Relaxed structures from a DFT study of gaseous IrBr(CO)3; name: bromotricarbonyliridium

They can include metastable forms and fragments. An ion may have rearranged or come apart. Learned potentials proposed many of the starting structures.

The neutral form of IrBr(CO)3 (1 Br, 3 C, 1 Ir and 3 O atoms, singlet), relaxed in ωB97X-D3(BJ):
8
pbc="F F F"
Ir -0.135 -0.025 -0.197
Br -1.519 -0.309 -2.203
C 0.919 0.192 1.328
O 1.563 0.323 2.259
C 1.318 -0.86 -1.186
O 2.144 -1.347 -1.779
C -1.688 0.781 0.654
O -2.602 1.244 1.124

The cation of IrBr(CO)3 (1 Br, 3 C, 1 Ir and 3 O atoms, charge +1, doublet), relaxed in ωB97X-D3(BJ):
8
pbc="F F F"
Ir -0.203 -0.192 -0.154
Br -1.269 0.165 -2.246
C 0.956 0.238 1.353
O 1.64 0.56 2.181
C 1.267 -1.06 -1.17
O 2.077 -1.545 -1.768
C -1.783 0.673 0.682
O -2.686 1.161 1.123

The anion of IrBr(CO)3 (1 Br, 3 C, 1 Ir and 3 O atoms, charge -1, doublet), relaxed in ωB97X-D3(BJ):
8
pbc="F F F"
Ir -0.116 0.019 -0.21
Br -1.338 0.229 -2.443
C 0.995 0.491 1.182
O 1.679 0.737 2.083
C 1.169 -1.135 -1.04
O 1.987 -1.776 -1.54
C -1.72 0.532 0.703
O -2.656 0.904 1.265
